Relaxed structures: Cr(110) on Ca-ended CaTiO3(010) (orthorhombic perovskite structure)

The metal film is strained to fit the substrate, and the learned potential PET-MAD placed it. DFT then relaxed the substrate's upper half and the film's two nearest planes, with the rest of the film rigid.

The substrate's slab alone (32 Ca, 96 O and 32 Ti atoms), relaxed in r2SCAN+rVV10:
160
Lattice="5.3505 0 0 0 21.7387 0 0 0 32.788" pbc="T T F"
O 1.509 1.164 5.5
O 1.167 3.881 5.5
O 1.509 6.599 5.5
O 1.167 9.316 5.5
O 1.509 12.033 5.5
O 1.167 14.751 5.5
O 1.509 17.468 5.5
O 1.167 20.185 5.5
Ti 0.101 0.08 5.876
Ti 2.575 2.798 5.876
Ti 0.101 5.515 5.876
Ti 2.575 8.232 5.876
Ti 0.101 10.95 5.876
Ti 2.575 13.667 5.876
Ti 0.101 16.384 5.876
Ti 2.575 19.102 5.876
O 4.143 1.426 6.039
O 3.884 4.143 6.039
O 4.143 6.86 6.039
O 3.884 9.578 6.039
O 4.143 12.295 6.039
O 3.884 15.012 6.039
O 4.143 17.73 6.039
O 3.884 20.447 6.039
Ca 2.77 0.173 7.539
Ca 5.256 2.89 7.539
Ca 2.77 5.608 7.539
Ca 5.256 8.325 7.539
Ca 2.77 11.042 7.539
Ca 5.256 13.76 7.539
Ca 2.77 16.477 7.539
Ca 5.256 19.194 7.539
O 2.238 2.638 7.677
O 0.438 5.356 7.677
O 2.238 8.073 7.677
O 0.438 10.79 7.677
O 2.238 13.508 7.677
O 0.438 16.225 7.677
O 2.238 18.942 7.677
O 0.438 21.66 7.677
O 4.225 1.592 9.255
O 3.802 4.309 9.255
O 4.225 7.027 9.255
O 3.802 9.744 9.255
O 4.225 12.461 9.255
O 3.802 15.179 9.255
O 4.225 17.896 9.255
O 3.802 20.613 9.255
Ti 2.691 2.648 9.607
Ti 5.336 5.365 9.607
Ti 2.691 8.082 9.607
Ti 5.336 10.8 9.607
Ti 2.691 13.517 9.607
Ti 5.336 16.234 9.607
Ti 2.691 18.952 9.607
Ti 5.336 21.669 9.607
O 1.546 1.175 9.913
O 1.13 3.892 9.913
O 1.546 6.61 9.913
O 1.13 9.327 9.913
O 1.546 12.044 9.913
O 1.13 14.761 9.913
O 1.546 17.479 9.913
O 1.13 20.196 9.913
O 4.937 0.103 11.477
Ca 0.046 2.489 11.477
O 3.089 2.82 11.477
Ca 2.629 5.206 11.477
O 4.937 5.537 11.477
Ca 0.046 7.923 11.477
O 3.089 8.255 11.477
Ca 2.629 10.641 11.477
O 4.937 10.972 11.477
Ca 0.046 13.358 11.477
O 3.089 13.689 11.477
Ca 2.629 16.075 11.477
O 4.937 16.407 11.477
Ca 0.046 18.793 11.477
O 3.089 19.124 11.477
Ca 2.629 21.51 11.477
O 1.558 1.139 13.072
O 1.117 3.856 13.072
O 1.558 6.573 13.072
O 1.117 9.291 13.072
O 1.558 12.008 13.072
O 1.117 14.725 13.072
O 1.558 17.443 13.072
O 1.117 20.16 13.072
Ti 0.005 0.015 13.393
Ti 2.67 2.733 13.394
Ti 0.005 5.45 13.393
Ti 2.67 8.168 13.394
Ti 0.005 10.885 13.393
Ti 2.67 13.602 13.394
Ti 0.005 16.319 13.393
Ti 2.67 19.037 13.394
O 4.232 1.578 13.683
O 3.794 4.295 13.683
O 4.232 7.013 13.683
O 3.794 9.73 13.683
O 4.232 12.447 13.683
O 3.794 15.165 13.683
O 4.232 17.882 13.683
O 3.794 20.599 13.683
Ca 2.71 0.229 15.25
Ca 5.316 2.947 15.249
Ca 2.71 5.664 15.25
Ca 5.316 8.381 15.249
Ca 2.71 11.098 15.25
Ca 5.316 13.816 15.249
Ca 2.71 16.533 15.25
Ca 5.316 19.251 15.249
O 2.278 2.621 15.281
O 0.398 5.338 15.281
O 2.278 8.056 15.281
O 0.398 10.773 15.281
O 2.278 13.49 15.281
O 0.398 16.207 15.281
O 2.278 18.925 15.281
O 0.398 21.642 15.281
O 4.271 1.634 16.924
O 3.757 4.351 16.924
O 4.271 7.069 16.924
O 3.757 9.786 16.924
O 4.271 12.503 16.924
O 3.757 15.22 16.924
O 4.271 17.938 16.924
O 3.757 20.655 16.924
Ti 2.675 2.663 17.243
Ti 0.002 5.38 17.243
Ti 2.675 8.098 17.243
Ti 0.002 10.815 17.243
Ti 2.675 13.532 17.243
Ti 0.002 16.25 17.243
Ti 2.675 18.967 17.243
Ti 0.002 21.684 17.243
O 1.599 1.104 17.474
O 1.079 3.821 17.474
O 1.599 6.538 17.474
O 1.079 9.256 17.474
O 1.599 11.973 17.474
O 1.079 14.691 17.474
O 1.599 17.408 17.474
O 1.079 20.125 17.474
Ca 5.267 2.448 18.904
Ca 2.761 5.166 18.904
Ca 5.267 7.883 18.904
Ca 2.761 10.6 18.904
Ca 5.267 13.318 18.904
Ca 2.761 16.035 18.904
Ca 5.267 18.752 18.904
Ca 2.761 21.47 18.904
O 5.005 0.133 19.094
O 3.022 2.85 19.094
O 5.005 5.568 19.094
O 3.022 8.285 19.094
O 5.005 11.002 19.094
O 3.022 13.72 19.094
O 5.005 16.437 19.094
O 3.022 19.154 19.094

The strained film alone (72 Cr atoms), relaxed in r2SCAN+rVV10:
72
Lattice="5.3505 0 0 0 21.7387 0 0 0 32.788" pbc="T T F"
Cr 1.913 0.73 21.401
Cr 4.588 0.73 21.401
Cr 0.129 3.146 21.401
Cr 2.804 3.146 21.401
Cr 1.021 5.561 21.401
Cr 3.696 5.561 21.401
Cr 1.913 7.976 21.401
Cr 4.588 7.976 21.401
Cr 0.129 10.392 21.401
Cr 2.804 10.392 21.401
Cr 1.021 12.807 21.401
Cr 3.696 12.807 21.401
Cr 1.913 15.223 21.401
Cr 4.588 15.223 21.401
Cr 0.129 17.638 21.401
Cr 2.804 17.638 21.401
Cr 1.021 20.053 21.401
Cr 3.696 20.053 21.401
Cr 1.021 1.938 23.462
Cr 3.696 1.938 23.462
Cr 1.912 4.353 23.462
Cr 4.588 4.353 23.462
Cr 0.129 6.769 23.462
Cr 2.804 6.769 23.462
Cr 1.021 9.184 23.462
Cr 3.696 9.184 23.462
Cr 1.912 11.6 23.462
Cr 4.588 11.6 23.462
Cr 0.129 14.015 23.462
Cr 2.804 14.015 23.462
Cr 1.021 16.43 23.462
Cr 3.696 16.43 23.462
Cr 1.912 18.846 23.462
Cr 4.588 18.846 23.462
Cr 0.129 21.261 23.462
Cr 2.804 21.261 23.462
Cr 1.912 0.73 25.53
Cr 4.587 0.73 25.53
Cr 0.129 3.146 25.53
Cr 2.804 3.146 25.53
Cr 1.021 5.561 25.53
Cr 3.696 5.561 25.53
Cr 1.912 7.976 25.53
Cr 4.587 7.976 25.53
Cr 0.129 10.392 25.53
Cr 2.804 10.392 25.53
Cr 1.021 12.807 25.53
Cr 3.696 12.807 25.53
Cr 1.912 15.223 25.53
Cr 4.587 15.223 25.53
Cr 0.129 17.638 25.53
Cr 2.804 17.638 25.53
Cr 1.021 20.053 25.53
Cr 3.696 20.053 25.53
Cr 1.021 1.938 27.612
Cr 3.696 1.938 27.612
Cr 1.912 4.353 27.612
Cr 4.587 4.353 27.612
Cr 0.129 6.769 27.612
Cr 2.804 6.769 27.612
Cr 1.021 9.184 27.612
Cr 3.696 9.184 27.612
Cr 1.912 11.6 27.612
Cr 4.587 11.6 27.612
Cr 0.129 14.015 27.612
Cr 2.804 14.015 27.612
Cr 1.021 16.43 27.612
Cr 3.696 16.43 27.612
Cr 1.912 18.846 27.612
Cr 4.587 18.846 27.612
Cr 0.129 21.261 27.612
Cr 2.804 21.261 27.612
